Relaxed point defects in SnSi23 (Pm-3n)

Each is one defect in a periodic cell, named by the atoms that it adds and removes. Nearby atoms may have rearranged, and its site needn't be the most stable one. Unless it was free, the lattice is the bulk crystal's, which may come from another functional.

As in place of one Sn atom (AsSi46Sn), relaxed in r2SCAN:
48
Lattice="10.201 0 0 0 10.201 0 0 0 10.201" pbc="T T T"
As 0.383 0.348 0.012
Si 3.208 1.198 0.001
Si 7.091 1.201 0.002
Si 5.154 2.556 0.001
Si 5.124 7.666 0.002
Si 3.155 9.016 0.001
Si 7.081 9.016 0.002
Si 10.194 3.172 1.194
Si 0.005 7.085 1.194
Si 1.8 1.794 1.79
Si 8.357 1.867 1.866
Si 1.872 8.35 1.856
Si 8.339 8.344 1.871
Si 5.11 3.907 1.952
Si 5.11 6.303 1.955
Si 10.18 5.134 2.537
Si 9.018 0.003 3.14
Si 3.225 3.224 3.22
Si 6.983 3.218 3.224
Si 3.226 6.979 3.217
Si 6.986 6.988 3.218
Si 1.201 10.187 3.159
Si 1.936 5.104 3.897
Si 8.238 5.107 3.907
Si 3.895 1.927 5.101
Si 6.3 1.943 5.102
Sn 4.781 4.822 5.103
Si 3.913 8.237 5.102
Si 6.306 8.24 5.102
Si 2.538 10.172 5.104
Si 7.677 10.19 5.102
Si 1.936 5.105 6.303
Si 8.239 5.107 6.299
Si 3.227 3.226 6.981
Si 6.985 3.217 6.981
Si 3.225 6.98 6.986
Si 6.987 6.988 6.986
Si 1.201 10.187 7.049
Si 9.018 0.003 7.065
Si 10.181 5.132 7.668
Si 5.109 6.304 8.248
Si 8.356 1.868 8.338
Si 5.111 3.909 8.252
Si 1.873 8.348 8.348
Si 8.34 8.343 8.334
Si 1.803 1.797 8.413
Si 10.194 3.17 9.013
Si 0.006 7.084 9.01

As in place of one Si atom (AsSi45Sn2), relaxed in r2SCAN:
48
Lattice="10.201 0 0 0 10.201 0 0 0 10.201" pbc="T T T"
Si 7.051 1.19 0
Si 5.098 2.556 0.006
Si 5.097 7.65 0.008
Si 3.14 8.997 0
Si 7.052 9.003 0.002
Si 10.166 3.154 1.185
Si 0 7.051 1.19
As 1.893 1.893 1.893
Si 8.323 1.86 1.868
Si 1.868 8.323 1.86
Si 8.336 8.33 1.866
Si 5.117 3.912 1.955
Si 5.102 6.3 1.963
Si 0.006 5.098 2.556
Si 8.997 0 3.14
Si 6.978 3.231 3.232
Si 3.232 6.978 3.231
Si 6.972 6.968 3.24
Si 1.185 10.166 3.154
Si 3.289 3.289 3.289
Si 1.955 5.117 3.912
Si 8.247 5.1 3.911
Si 2.556 0.006 5.098
Si 7.65 0.008 5.097
Si 3.912 1.955 5.117
Si 6.3 1.963 5.102
Sn 5.148 5.148 5.148
Si 3.911 8.247 5.1
Si 6.301 8.253 5.101
Si 1.963 5.102 6.3
Si 8.253 5.101 6.301
Si 3.231 3.232 6.978
Si 6.968 3.24 6.972
Si 3.24 6.972 6.968
Si 6.957 6.957 6.957
Si 1.19 0 7.051
Si 9.003 0.002 7.052
Si 0.008 5.097 7.65
Si 5.1 3.911 8.247
Si 1.86 1.868 8.323
Si 8.33 1.866 8.336
Si 5.101 6.301 8.253
Si 1.866 8.336 8.33
Si 8.332 8.332 8.332
Si 0 3.14 8.997
Si 0.002 7.052 9.003
Sn 10.082 10.082 10.082
Si 3.154 1.185 10.166
